Relaxed structures from a DFT study of Al at the Σ13 (31-40)[0001] symmetric tilt grain boundary in hcp Ru

They can include metastable forms and reference structures, such as a clean host or a free molecule. Learned potentials proposed many of the starting structures, and made any amorphous part.

A periodic cell (AlRu143), relaxed in r2SCAN with the first 24 atoms held:
144
Lattice="8.5247 0 0 4.2623 9.7498 0 0 0 23.9904" pbc="T T T"
Ru 3.197 2.252 0.565
Ru 7.459 2.252 0.565
Ru 5.328 8.077 0.669
Ru 9.591 8.077 0.669
Ru 7.459 9.561 0.87
Ru 11.722 9.561 0.87
Ru 5.328 5.434 0.982
Ru 9.591 5.434 0.982
Ru 3.197 6.902 1.822
Ru 7.459 6.902 1.822
Ru 5.328 2.799 1.96
Ru 9.591 2.799 1.96
Ru 5.328 7.674 22.031
Ru 9.591 7.674 22.031
Ru 3.197 2.027 22.169
Ru 7.459 2.027 22.169
Ru 1.066 0.559 23.008
Ru 5.328 0.559 23.008
Ru 3.197 4.686 23.12
Ru 7.459 4.686 23.12
Ru 5.328 3.202 23.321
Ru 9.591 3.202 23.321
Ru 3.197 7.127 23.426
Ru 7.459 7.127 23.426
Ru 3.197 4.313 2.216
Ru 7.46 4.312 2.217
Ru 1.067 0.193 2.479
Ru 5.328 0.194 2.479
Ru 3.197 1.638 3.039
Ru 7.46 1.638 3.041
Ru 5.328 7.288 3.234
Ru 9.591 7.287 3.234
Ru 7.46 8.795 3.573
Ru 11.722 8.796 3.57
Ru 5.329 4.684 3.742
Ru 9.592 4.684 3.742
Ru 3.197 6.15 4.318
Ru 7.46 6.152 4.319
Ru 1.067 2.052 4.529
Ru 5.329 2.052 4.529
Ru 3.198 3.556 4.86
Ru 7.46 3.556 4.859
Ru 5.332 9.191 5.072
Ru 9.589 9.191 5.072
Ru 3.197 0.927 5.618
Ru 7.46 0.923 5.626
Ru 5.33 6.556 5.815
Ru 9.59 6.555 5.815
Ru 7.461 8.059 6.17
Ru 11.723 8.062 6.167
Ru 5.328 3.95 6.373
Ru 9.594 3.95 6.373
Ru 3.198 5.438 6.927
Ru 7.46 5.428 6.916
Ru 1.067 1.321 7.128
Ru 5.329 1.322 7.128
Ru 3.198 2.822 7.464
Ru 7.461 2.823 7.462
Ru 5.337 8.47 7.663
Ru 9.583 8.47 7.662
Ru 3.198 0.189 8.244
Ru 7.46 0.18 8.2
Ru 5.329 5.822 8.417
Ru 9.592 5.822 8.417
Ru 11.723 7.338 8.74
Ru 7.461 7.325 8.761
Ru 5.329 3.235 8.958
Ru 9.591 3.235 8.958
Ru 3.198 4.681 9.516
Ru 7.461 4.663 9.519
Ru 1.085 0.527 9.769
Ru 5.311 0.528 9.769
Ru 7.461 2.045 10.034
Ru 3.198 2.072 10.038
Ru 5.361 7.733 10.168
Ru 9.562 7.733 10.169
Ru 7.462 9.193 10.994
Ru 5.333 5.054 11.126
Ru 9.588 5.054 11.127
Al 11.723 9.182 11.17
Ru 3.198 6.545 11.319
Ru 7.46 6.531 11.344
Ru 5.332 2.611 11.428
Ru 9.592 2.611 11.428
Ru 5.328 7.484 12.568
Ru 9.592 7.484 12.568
Ru 3.199 1.672 12.666
Ru 7.461 1.664 12.672
Ru 1.093 0.147 12.873
Ru 5.306 0.148 12.871
Ru 3.197 4.302 12.982
Ru 7.459 4.317 12.987
Ru 5.327 2.846 13.816
Ru 9.594 2.846 13.816
Ru 7.46 6.945 13.959
Ru 3.198 6.952 13.95
Ru 5.326 5.428 14.218
Ru 9.594 5.428 14.219
Ru 7.461 9.553 14.497
Ru 11.723 9.557 14.49
Ru 5.331 8.108 15.044
Ru 9.59 8.108 15.044
Ru 3.198 2.459 15.231
Ru 7.461 2.462 15.235
Ru 1.063 0.956 15.575
Ru 5.332 0.957 15.574
Ru 3.197 5.066 15.743
Ru 7.46 5.062 15.743
Ru 5.328 3.591 16.319
Ru 9.592 3.591 16.319
Ru 7.46 7.693 16.532
Ru 11.722 7.693 16.531
Ru 5.328 6.19 16.861
Ru 9.591 6.189 16.86
Ru 3.197 0.557 17.075
Ru 7.459 0.554 17.076
Ru 5.329 8.822 17.62
Ru 9.591 8.822 17.621
Ru 3.198 3.187 17.817
Ru 7.46 3.188 17.817
Ru 1.067 1.682 18.175
Ru 5.328 1.682 18.174
Ru 3.198 5.798 18.371
Ru 7.46 5.798 18.373
Ru 5.33 4.316 18.916
Ru 9.592 4.316 18.916
Ru 7.46 8.429 19.133
Ru 11.723 8.43 19.132
Ru 5.329 6.926 19.461
Ru 9.591 6.927 19.461
Ru 3.198 1.279 19.671
Ru 7.46 1.279 19.671
Ru 5.329 9.56 20.249
Ru 9.592 9.56 20.249
Ru 3.198 3.92 20.416
Ru 7.46 3.919 20.415
Ru 1.066 2.413 20.756
Ru 5.328 2.413 20.756
Ru 3.197 6.512 20.951
Ru 7.459 6.513 20.951
Ru 5.329 5.068 21.511
Ru 9.591 5.067 21.511
Ru 7.46 9.188 21.776
Ru 11.722 9.188 21.775

A periodic cell (AlRu143), relaxed in r2SCAN with the first 24 atoms held:
144
Lattice="8.5247 0 0 4.2623 9.7498 0 0 0 23.9904" pbc="T T T"
Ru 3.197 2.252 0.565
Ru 7.459 2.252 0.565
Ru 5.328 8.077 0.669
Ru 9.591 8.077 0.669
Ru 7.459 9.561 0.87
Ru 11.722 9.561 0.87
Ru 5.328 5.434 0.982
Ru 9.591 5.434 0.982
Ru 3.197 6.902 1.822
Ru 7.459 6.902 1.822
Ru 5.328 2.799 1.96
Ru 9.591 2.799 1.96
Ru 5.328 7.674 22.031
Ru 9.591 7.674 22.031
Ru 3.197 2.027 22.169
Ru 7.459 2.027 22.169
Ru 1.066 0.559 23.008
Ru 5.328 0.559 23.008
Ru 3.197 4.686 23.12
Ru 7.459 4.686 23.12
Ru 5.328 3.202 23.321
Ru 9.591 3.202 23.321
Ru 3.197 7.127 23.426
Ru 7.459 7.127 23.426
Ru 3.196 4.311 2.225
Ru 7.46 4.311 2.226
Ru 1.066 0.184 2.484
Ru 5.328 0.184 2.485
Ru 3.197 1.625 3.04
Ru 7.46 1.625 3.04
Ru 5.328 7.272 3.24
Ru 9.59 7.271 3.242
Ru 7.461 8.781 3.582
Ru 11.721 8.782 3.582
Ru 5.328 4.669 3.753
Ru 9.591 4.668 3.758
Ru 3.197 6.132 4.327
Ru 7.46 6.132 4.327
Ru 1.066 2.03 4.534
Ru 5.328 2.03 4.535
Ru 3.195 3.534 4.867
Ru 7.462 3.534 4.866
Ru 5.329 9.168 5.08
Ru 9.591 9.171 5.084
Ru 3.193 0.902 5.631
Ru 7.463 0.902 5.63
Ru 5.328 6.53 5.828
Ru 9.591 6.525 5.83
Ru 7.46 8.037 6.181
Ru 11.723 8.037 6.181
Ru 5.329 3.921 6.374
Ru 9.591 3.911 6.398
Ru 3.196 5.395 6.931
Ru 7.46 5.395 6.931
Ru 5.329 1.288 7.139
Ru 1.066 1.287 7.164
Ru 3.198 2.794 7.477
Ru 7.46 2.794 7.477
Ru 5.328 8.44 7.679
Ru 9.591 8.432 7.679
Ru 3.204 0.145 8.24
Ru 7.453 0.145 8.241
Ru 5.328 5.778 8.434
Ru 9.591 5.768 8.446
Ru 3.196 7.288 8.763
Ru 7.462 7.288 8.763
Ru 5.329 3.216 8.952
Ru 9.591 3.209 8.989
Ru 3.183 4.637 9.561
Ru 7.475 4.637 9.561
Ru 1.067 0.444 9.745
Ru 5.329 0.498 9.771
Ru 3.241 2.009 10.044
Ru 7.416 2.008 10.043
Ru 5.329 7.667 10.174
Ru 9.591 7.662 10.175
Ru 7.484 9.153 11.037
Ru 11.696 9.153 11.037
Ru 5.33 5.05 11.173
Ru 9.591 4.986 11.274
Ru 3.186 6.522 11.338
Ru 7.471 6.523 11.338
Al 1.066 2.417 11.364
Ru 5.329 2.608 11.408
Ru 3.24 1.701 12.643
Ru 7.418 1.702 12.644
Ru 5.329 7.493 12.553
Ru 9.592 7.532 12.555
Ru 1.066 0.172 12.891
Ru 5.33 0.215 12.877
Ru 3.224 4.375 12.989
Ru 7.434 4.377 12.989
Ru 9.592 2.95 13.717
Ru 5.328 2.891 13.807
Ru 3.197 6.99 13.959
Ru 7.461 6.99 13.958
Ru 5.328 5.471 14.225
Ru 9.591 5.48 14.195
Ru 7.458 9.584 14.481
Ru 11.723 9.585 14.481
Ru 5.329 8.147 15.031
Ru 9.591 8.143 15.043
Ru 3.193 2.491 15.199
Ru 7.464 2.492 15.198
Ru 1.066 0.998 15.52
Ru 5.328 0.994 15.564
Ru 3.193 5.088 15.733
Ru 7.463 5.088 15.734
Ru 5.329 3.613 16.31
Ru 9.591 3.604 16.282
Ru 7.459 7.723 16.524
Ru 11.722 7.723 16.524
Ru 5.328 6.213 16.853
Ru 9.59 6.217 16.858
Ru 3.19 0.588 17.056
Ru 7.466 0.588 17.056
Ru 5.328 8.847 17.61
Ru 9.591 8.846 17.613
Ru 3.194 3.209 17.802
Ru 7.463 3.209 17.802
Ru 1.066 1.707 18.162
Ru 5.328 1.704 18.164
Ru 3.198 5.819 18.364
Ru 7.459 5.819 18.364
Ru 5.329 4.333 18.908
Ru 9.591 4.331 18.897
Ru 7.46 8.447 19.127
Ru 11.722 8.447 19.127
Ru 5.328 6.948 19.456
Ru 9.591 6.944 19.455
Ru 3.196 1.293 19.662
Ru 7.46 1.293 19.662
Ru 5.328 9.57 20.245
Ru 9.591 9.571 20.248
Ru 3.197 3.928 20.406
Ru 7.461 3.928 20.407
Ru 1.066 2.424 20.747
Ru 5.328 2.425 20.75
Ru 3.196 6.522 20.944
Ru 7.461 6.522 20.944
Ru 5.328 5.071 21.507
Ru 9.591 5.071 21.508
Ru 7.459 9.192 21.773
Ru 11.722 9.192 21.773

A periodic cell (AlRu143), relaxed in r2SCAN with the first 24 atoms held:
144
Lattice="8.5247 0 0 4.2623 9.7498 0 0 0 23.9904" pbc="T T T"
Ru 3.197 2.252 0.565
Ru 7.459 2.252 0.565
Ru 5.328 8.077 0.669
Ru 9.591 8.077 0.669
Ru 7.459 9.561 0.87
Ru 11.722 9.561 0.87
Ru 5.328 5.434 0.982
Ru 9.591 5.434 0.982
Ru 3.197 6.902 1.822
Ru 7.459 6.902 1.822
Ru 5.328 2.799 1.96
Ru 9.591 2.799 1.96
Ru 5.328 7.674 22.031
Ru 9.591 7.674 22.031
Ru 3.197 2.027 22.169
Ru 7.459 2.027 22.169
Ru 1.066 0.559 23.008
Ru 5.328 0.559 23.008
Ru 3.197 4.686 23.12
Ru 7.459 4.686 23.12
Ru 5.328 3.202 23.321
Ru 9.591 3.202 23.321
Ru 3.197 7.127 23.426
Ru 7.459 7.127 23.426
Ru 3.198 4.312 2.215
Ru 7.459 4.312 2.216
Ru 1.066 0.19 2.482
Ru 5.328 0.189 2.483
Ru 3.198 1.633 3.039
Ru 7.46 1.633 3.039
Ru 5.328 7.279 3.237
Ru 9.591 7.281 3.239
Ru 7.46 8.79 3.576
Ru 11.722 8.79 3.576
Ru 5.329 4.679 3.746
Ru 9.591 4.679 3.74
Ru 3.197 6.147 4.328
Ru 7.46 6.146 4.328
Ru 1.066 2.046 4.529
Ru 5.329 2.046 4.531
Ru 3.197 3.549 4.861
Ru 7.46 3.549 4.86
Ru 5.329 9.185 5.073
Ru 9.592 9.183 5.075
Ru 3.197 0.917 5.621
Ru 7.46 0.917 5.621
Ru 5.328 6.548 5.825
Ru 9.591 6.547 5.833
Ru 7.456 8.054 6.178
Ru 11.728 8.054 6.178
Ru 5.33 3.94 6.376
Ru 9.592 3.945 6.374
Ru 3.201 5.417 6.924
Ru 7.456 5.418 6.924
Ru 1.067 1.315 7.134
Ru 5.329 1.309 7.133
Ru 3.197 2.813 7.462
Ru 7.461 2.813 7.462
Ru 5.329 8.46 7.68
Ru 9.592 8.455 7.669
Ru 3.2 0.172 8.241
Ru 7.459 0.172 8.241
Ru 5.329 5.804 8.435
Ru 9.592 5.814 8.419
Ru 3.201 7.319 8.758
Ru 7.458 7.319 8.757
Ru 9.591 3.22 8.936
Ru 5.329 3.213 8.96
Ru 3.209 4.66 9.593
Ru 7.449 4.661 9.591
Ru 1.067 0.55 9.764
Ru 5.33 0.543 9.765
Ru 3.203 2.043 10.018
Ru 7.456 2.044 10.018
Ru 5.33 7.717 10.171
Ru 9.592 7.721 10.165
Ru 7.465 9.215 11.011
Ru 11.719 9.215 11.009
Ru 5.33 5.112 11.19
Al 9.592 5.135 11.265
Ru 3.226 6.592 11.343
Ru 7.433 6.592 11.343
Ru 5.33 2.613 11.42
Ru 9.592 2.646 11.403
Ru 5.33 7.535 12.572
Ru 9.592 7.552 12.552
Ru 3.198 1.691 12.664
Ru 7.462 1.692 12.664
Ru 1.067 0.238 12.837
Ru 5.33 0.23 12.861
Ru 3.203 4.306 12.889
Ru 7.455 4.307 12.889
Ru 5.329 2.872 13.81
Ru 9.592 2.884 13.802
Ru 3.196 6.963 13.957
Ru 7.465 6.963 13.957
Ru 5.329 5.454 14.204
Ru 9.592 5.466 14.233
Ru 7.462 9.571 14.468
Ru 11.722 9.571 14.468
Ru 5.33 8.129 15.038
Ru 9.592 8.123 15.046
Ru 3.197 2.479 15.228
Ru 7.462 2.48 15.228
Ru 1.067 0.979 15.558
Ru 5.329 0.975 15.567
Ru 3.202 5.08 15.743
Ru 7.457 5.08 15.744
Ru 5.33 3.609 16.314
Ru 9.592 3.612 16.314
Ru 7.457 7.713 16.53
Ru 11.726 7.713 16.53
Ru 5.329 6.21 16.854
Ru 9.591 6.21 16.853
Ru 3.197 0.573 17.065
Ru 7.461 0.574 17.065
Ru 5.329 8.839 17.621
Ru 9.592 8.838 17.62
Ru 3.198 3.2 17.813
Ru 7.461 3.2 17.813
Ru 1.067 1.696 18.168
Ru 5.329 1.696 18.169
Ru 3.199 5.809 18.362
Ru 7.46 5.809 18.362
Ru 5.33 4.325 18.914
Ru 9.592 4.324 18.914
Ru 7.461 8.439 19.13
Ru 11.723 8.439 19.13
Ru 5.329 6.936 19.458
Ru 9.591 6.935 19.457
Ru 3.197 1.287 19.666
Ru 7.461 1.287 19.666
Ru 5.329 9.566 20.248
Ru 9.591 9.566 20.247
Ru 3.198 3.925 20.415
Ru 7.46 3.925 20.415
Ru 1.066 2.42 20.753
Ru 5.329 2.42 20.753
Ru 3.198 6.519 20.948
Ru 7.46 6.519 20.948
Ru 5.329 5.071 21.509
Ru 9.591 5.071 21.509
Ru 7.46 9.19 21.775
Ru 11.722 9.19 21.775

A periodic cell (AlRu143), relaxed in r2SCAN with the first 24 atoms held:
144
Lattice="8.5247 0 0 4.2623 9.7498 0 0 0 23.9904" pbc="T T T"
Ru 3.197 2.252 0.565
Ru 7.459 2.252 0.565
Ru 5.328 8.077 0.669
Ru 9.591 8.077 0.669
Ru 7.459 9.561 0.87
Ru 11.722 9.561 0.87
Ru 5.328 5.434 0.982
Ru 9.591 5.434 0.982
Ru 3.197 6.902 1.822
Ru 7.459 6.902 1.822
Ru 5.328 2.799 1.96
Ru 9.591 2.799 1.96
Ru 5.328 7.674 22.031
Ru 9.591 7.674 22.031
Ru 3.197 2.027 22.169
Ru 7.459 2.027 22.169
Ru 1.066 0.559 23.008
Ru 5.328 0.559 23.008
Ru 3.197 4.686 23.12
Ru 7.459 4.686 23.12
Ru 5.328 3.202 23.321
Ru 9.591 3.202 23.321
Ru 3.197 7.127 23.426
Ru 7.459 7.127 23.426
Ru 3.197 4.313 2.211
Ru 7.459 4.312 2.213
Ru 1.066 0.188 2.481
Ru 5.328 0.188 2.481
Ru 3.198 1.627 3.037
Ru 7.46 1.631 3.038
Ru 5.328 7.278 3.234
Ru 9.592 7.279 3.234
Ru 7.46 8.789 3.576
Ru 11.722 8.791 3.575
Ru 5.331 4.676 3.744
Ru 9.588 4.676 3.744
Ru 3.198 6.141 4.331
Ru 7.46 6.145 4.322
Ru 1.065 2.041 4.53
Ru 5.331 2.041 4.529
Ru 3.198 3.543 4.858
Ru 7.46 3.542 4.865
Ru 5.33 9.183 5.078
Ru 9.591 9.183 5.078
Ru 3.198 0.92 5.633
Ru 7.459 0.911 5.622
Ru 5.328 6.547 5.816
Ru 9.591 6.548 5.816
Ru 7.461 8.049 6.175
Ru 11.723 8.05 6.178
Ru 5.33 3.937 6.37
Ru 9.59 3.937 6.37
Ru 3.198 5.415 6.882
Ru 7.46 5.42 6.907
Ru 1.067 1.3 7.132
Ru 5.329 1.299 7.132
Ru 3.198 2.807 7.451
Ru 7.46 2.806 7.461
Ru 5.329 8.449 7.678
Ru 9.592 8.449 7.679
Ru 3.198 0.159 8.25
Ru 7.461 0.156 8.252
Ru 5.354 5.79 8.416
Ru 9.566 5.79 8.415
Ru 3.199 7.3 8.762
Ru 7.46 7.317 8.767
Ru 5.356 3.217 8.952
Ru 9.565 3.216 8.953
Ru 7.461 4.658 9.525
Al 3.198 4.624 9.596
Ru 1.054 0.526 9.778
Ru 5.343 0.526 9.778
Ru 3.198 2.004 10.017
Ru 7.461 2.054 10.053
Ru 5.327 7.681 10.167
Ru 9.596 7.681 10.167
Ru 7.461 9.172 10.998
Ru 11.722 9.159 11.042
Ru 5.386 5.052 11.189
Ru 9.535 5.051 11.189
Ru 3.197 6.495 11.329
Ru 7.46 6.541 11.339
Ru 5.284 2.602 11.415
Ru 9.639 2.602 11.415
Ru 7.46 1.703 12.648
Ru 5.325 7.521 12.558
Ru 9.595 7.52 12.558
Ru 3.198 1.679 12.674
Ru 1.064 0.217 12.862
Ru 5.332 0.217 12.862
Ru 3.197 4.327 13.011
Ru 7.46 4.353 13.038
Ru 5.335 2.863 13.811
Ru 9.585 2.863 13.811
Ru 3.198 6.973 13.949
Ru 7.461 6.982 13.958
Ru 5.331 5.462 14.219
Ru 9.589 5.462 14.219
Ru 7.46 9.576 14.48
Ru 11.722 9.581 14.468
Ru 5.328 8.126 15.041
Ru 9.592 8.126 15.041
Ru 3.198 2.472 15.233
Ru 7.46 2.478 15.226
Ru 1.064 0.974 15.57
Ru 5.331 0.974 15.57
Ru 3.197 5.079 15.736
Ru 7.46 5.085 15.743
Ru 5.328 3.608 16.316
Ru 9.592 3.608 16.316
Ru 7.46 7.707 16.532
Ru 11.722 7.709 16.525
Ru 5.327 6.208 16.86
Ru 9.592 6.208 16.86
Ru 3.197 0.569 17.073
Ru 7.459 0.57 17.072
Ru 5.328 8.834 17.619
Ru 9.592 8.834 17.618
Ru 3.198 3.2 17.814
Ru 7.46 3.201 17.813
Ru 1.066 1.694 18.172
Ru 5.329 1.694 18.172
Ru 3.198 5.811 18.37
Ru 7.46 5.811 18.371
Ru 5.329 4.326 18.916
Ru 9.592 4.325 18.915
Ru 7.46 8.44 19.131
Ru 11.722 8.439 19.13
Ru 5.329 6.937 19.461
Ru 9.591 6.937 19.461
Ru 3.197 1.288 19.668
Ru 7.46 1.288 19.667
Ru 5.329 9.567 20.25
Ru 9.591 9.567 20.25
Ru 3.198 3.925 20.415
Ru 7.46 3.925 20.415
Ru 1.066 2.421 20.754
Ru 5.329 2.421 20.754
Ru 3.197 6.519 20.95
Ru 7.46 6.518 20.951
Ru 5.328 5.071 21.511
Ru 9.591 5.071 21.51
Ru 7.46 9.19 21.777
Ru 11.722 9.19 21.777

A periodic cell (AlRu143), relaxed in r2SCAN with the first 24 atoms held:
144
Lattice="8.5247 0 0 4.2623 9.7498 0 0 0 23.9904" pbc="T T T"
Ru 3.197 2.252 0.565
Ru 7.459 2.252 0.565
Ru 5.328 8.077 0.669
Ru 9.591 8.077 0.669
Ru 7.459 9.561 0.87
Ru 11.722 9.561 0.87
Ru 5.328 5.434 0.982
Ru 9.591 5.434 0.982
Ru 3.197 6.902 1.822
Ru 7.459 6.902 1.822
Ru 5.328 2.799 1.96
Ru 9.591 2.799 1.96
Ru 5.328 7.674 22.031
Ru 9.591 7.674 22.031
Ru 3.197 2.027 22.169
Ru 7.459 2.027 22.169
Ru 1.066 0.559 23.008
Ru 5.328 0.559 23.008
Ru 3.197 4.686 23.12
Ru 7.459 4.686 23.12
Ru 5.328 3.202 23.321
Ru 9.591 3.202 23.321
Ru 3.197 7.127 23.426
Ru 7.459 7.127 23.426
Ru 3.197 4.313 2.216
Ru 7.459 4.313 2.216
Ru 1.066 0.191 2.482
Ru 5.328 0.192 2.485
Ru 3.197 1.637 3.045
Ru 7.46 1.637 3.045
Ru 5.328 7.287 3.238
Ru 9.591 7.287 3.235
Ru 7.46 8.793 3.578
Ru 11.722 8.793 3.578
Ru 5.329 4.683 3.746
Ru 9.591 4.683 3.741
Ru 3.196 6.153 4.324
Ru 7.462 6.153 4.324
Ru 1.066 2.054 4.538
Ru 5.329 2.051 4.533
Ru 3.196 3.554 4.865
Ru 7.462 3.554 4.865
Ru 5.329 9.194 5.078
Ru 9.592 9.184 5.085
Ru 3.198 0.92 5.626
Ru 7.459 0.92 5.625
Ru 5.329 6.557 5.822
Ru 9.591 6.561 5.829
Ru 7.459 8.065 6.18
Ru 11.724 8.065 6.18
Ru 5.329 3.95 6.378
Ru 9.592 3.966 6.392
Ru 3.198 5.43 6.916
Ru 7.459 5.43 6.916
Ru 1.066 1.299 7.14
Ru 5.329 1.302 7.143
Ru 3.199 2.81 7.463
Ru 7.46 2.811 7.464
Ru 5.33 8.472 7.678
Ru 9.592 8.475 7.673
Ru 3.199 0.178 8.275
Ru 7.459 0.177 8.277
Ru 5.329 5.805 8.409
Ru 9.592 5.777 8.407
Ru 3.227 7.31 8.775
Ru 7.432 7.31 8.775
Ru 5.329 3.212 8.958
Ru 9.591 3.214 8.956
Ru 3.209 4.676 9.5
Ru 7.45 4.677 9.5
Ru 1.068 0.584 9.8
Ru 5.33 0.584 9.784
Ru 3.196 2.076 10.044
Ru 7.463 2.077 10.044
Al 9.591 7.8 10.121
Ru 5.329 7.721 10.175
Ru 5.33 5.074 11.149
Ru 9.592 5.104 11.076
Ru 7.425 9.209 11.058
Ru 11.757 9.21 11.053
Ru 3.239 6.541 11.302
Ru 7.421 6.541 11.302
Ru 5.33 2.632 11.443
Ru 9.593 2.665 11.441
Ru 9.593 7.498 12.513
Ru 5.33 7.522 12.559
Ru 3.196 1.693 12.669
Ru 7.464 1.693 12.669
Ru 1.067 0.227 12.858
Ru 5.33 0.193 12.857
Ru 3.201 4.319 12.976
Ru 7.456 4.319 12.976
Ru 5.329 2.853 13.823
Ru 9.592 2.859 13.826
Ru 3.204 6.96 13.933
Ru 7.456 6.959 13.933
Ru 5.329 5.449 14.202
Ru 9.591 5.457 14.186
Ru 7.458 9.559 14.459
Ru 11.725 9.56 14.46
Ru 5.329 8.11 15.033
Ru 9.592 8.099 15.011
Ru 3.197 2.463 15.234
Ru 7.461 2.464 15.234
Ru 1.067 0.956 15.569
Ru 5.329 0.951 15.562
Ru 3.195 5.072 15.727
Ru 7.463 5.072 15.727
Ru 5.329 3.6 16.314
Ru 9.591 3.6 16.317
Ru 7.461 7.699 16.518
Ru 11.722 7.699 16.518
Ru 5.329 6.199 16.851
Ru 9.591 6.2 16.851
Ru 3.199 0.559 17.065
Ru 7.458 0.559 17.066
Ru 5.329 8.828 17.613
Ru 9.591 8.825 17.605
Ru 3.199 3.193 17.813
Ru 7.46 3.193 17.813
Ru 1.067 1.687 18.169
Ru 5.329 1.685 18.168
Ru 3.197 5.803 18.363
Ru 7.46 5.803 18.363
Ru 5.329 4.319 18.914
Ru 9.592 4.319 18.912
Ru 7.462 8.431 19.123
Ru 11.721 8.432 19.123
Ru 5.328 6.931 19.455
Ru 9.591 6.929 19.453
Ru 3.197 1.28 19.665
Ru 7.46 1.28 19.665
Ru 5.329 9.56 20.244
Ru 9.591 9.562 20.245
Ru 3.198 3.921 20.413
Ru 7.46 3.921 20.413
Ru 1.066 2.415 20.753
Ru 5.329 2.415 20.752
Ru 3.197 6.516 20.947
Ru 7.46 6.516 20.947
Ru 5.328 5.069 21.508
Ru 9.591 5.069 21.508
Ru 7.46 9.188 21.774
Ru 11.722 9.188 21.774

A periodic cell (AlRu143), relaxed in r2SCAN with the first 24 atoms held:
144
Lattice="8.5247 0 0 4.2623 9.7498 0 0 0 23.9904" pbc="T T T"
Ru 3.197 2.252 0.565
Ru 7.459 2.252 0.565
Ru 5.328 8.077 0.669
Ru 9.591 8.077 0.669
Ru 7.459 9.561 0.87
Ru 11.722 9.561 0.87
Ru 5.328 5.434 0.982
Ru 9.591 5.434 0.982
Ru 3.197 6.902 1.822
Ru 7.459 6.902 1.822
Ru 5.328 2.799 1.96
Ru 9.591 2.799 1.96
Ru 5.328 7.674 22.031
Ru 9.591 7.674 22.031
Ru 3.197 2.027 22.169
Ru 7.459 2.027 22.169
Ru 1.066 0.559 23.008
Ru 5.328 0.559 23.008
Ru 3.197 4.686 23.12
Ru 7.459 4.686 23.12
Ru 5.328 3.202 23.321
Ru 9.591 3.202 23.321
Ru 3.197 7.127 23.426
Ru 7.459 7.127 23.426
Ru 3.198 4.311 2.217
Ru 7.459 4.311 2.217
Ru 1.066 0.189 2.475
Ru 5.328 0.19 2.48
Ru 3.196 1.635 3.041
Ru 7.462 1.636 3.041
Ru 5.329 7.285 3.236
Ru 9.59 7.283 3.237
Ru 7.46 8.791 3.576
Ru 11.722 8.791 3.576
Ru 5.329 4.681 3.74
Ru 9.591 4.681 3.74
Ru 3.199 6.147 4.32
Ru 7.459 6.146 4.321
Ru 1.067 2.042 4.544
Ru 5.328 2.045 4.533
Ru 3.201 3.55 4.86
Ru 7.456 3.549 4.86
Ru 5.329 9.185 5.074
Ru 9.591 9.182 5.078
Ru 3.198 0.913 5.623
Ru 7.46 0.913 5.623
Ru 5.328 6.562 5.822
Ru 9.591 6.551 5.818
Ru 7.46 8.055 6.177
Ru 11.723 8.056 6.178
Ru 5.329 3.942 6.375
Ru 9.592 3.942 6.362
Ru 3.2 5.424 6.916
Ru 7.458 5.424 6.915
Ru 1.067 1.324 7.122
Ru 5.329 1.308 7.131
Ru 3.202 2.81 7.462
Ru 7.456 2.81 7.461
Ru 5.33 8.464 7.666
Ru 9.592 8.454 7.681
Ru 3.224 0.186 8.249
Ru 7.434 0.186 8.248
Ru 5.33 5.813 8.414
Ru 9.592 5.798 8.413
Ru 3.203 7.317 8.754
Ru 7.455 7.317 8.754
Ru 9.591 3.24 8.933
Ru 5.329 3.217 8.953
Ru 3.197 4.669 9.507
Ru 7.462 4.669 9.508
Ru 5.33 0.54 9.803
Al 1.067 0.471 9.864
Ru 3.204 2.046 10.047
Ru 7.456 2.046 10.047
Ru 5.329 7.709 10.175
Ru 9.592 7.668 10.167
Ru 5.329 5.06 11.125
Ru 9.592 5.053 11.14
Ru 7.551 9.138 11.118
Ru 11.632 9.139 11.121
Ru 3.205 6.527 11.326
Ru 7.454 6.527 11.325
Ru 5.33 2.616 11.43
Ru 9.592 2.588 11.401
Ru 9.592 7.505 12.548
Ru 5.33 7.491 12.568
Ru 3.193 1.684 12.668
Ru 7.466 1.685 12.669
Ru 1.067 0.181 12.915
Ru 5.33 0.229 12.902
Ru 3.202 4.337 12.982
Ru 7.455 4.336 12.982
Ru 5.329 2.86 13.819
Ru 9.592 2.865 13.799
Ru 3.196 6.961 13.955
Ru 7.464 6.962 13.955
Ru 5.329 5.449 14.219
Ru 9.591 5.448 14.21
Ru 7.463 9.568 14.479
Ru 11.72 9.568 14.478
Ru 5.329 8.117 15.04
Ru 9.592 8.123 15.036
Ru 3.195 2.471 15.229
Ru 7.463 2.47 15.229
Ru 1.067 0.965 15.563
Ru 5.329 0.966 15.574
Ru 3.196 5.072 15.741
Ru 7.462 5.072 15.742
Ru 5.329 3.6 16.318
Ru 9.591 3.601 16.318
Ru 7.461 7.703 16.527
Ru 11.722 7.703 16.527
Ru 5.328 6.199 16.858
Ru 9.591 6.201 16.855
Ru 3.196 0.566 17.073
Ru 7.461 0.566 17.073
Ru 5.329 8.83 17.618
Ru 9.591 8.83 17.618
Ru 3.198 3.196 17.814
Ru 7.46 3.196 17.814
Ru 1.066 1.691 18.172
Ru 5.329 1.691 18.175
Ru 3.198 5.807 18.369
Ru 7.46 5.807 18.369
Ru 5.329 4.323 18.915
Ru 9.592 4.322 18.913
Ru 7.46 8.436 19.131
Ru 11.722 8.436 19.13
Ru 5.329 6.934 19.46
Ru 9.591 6.934 19.459
Ru 3.197 1.284 19.669
Ru 7.46 1.284 19.67
Ru 5.329 9.564 20.248
Ru 9.591 9.564 20.248
Ru 3.198 3.923 20.415
Ru 7.46 3.923 20.415
Ru 1.066 2.418 20.756
Ru 5.328 2.418 20.756
Ru 3.197 6.516 20.949
Ru 7.46 6.516 20.949
Ru 5.328 5.07 21.51
Ru 9.591 5.07 21.51
Ru 7.46 9.19 21.775
Ru 11.722 9.19 21.776
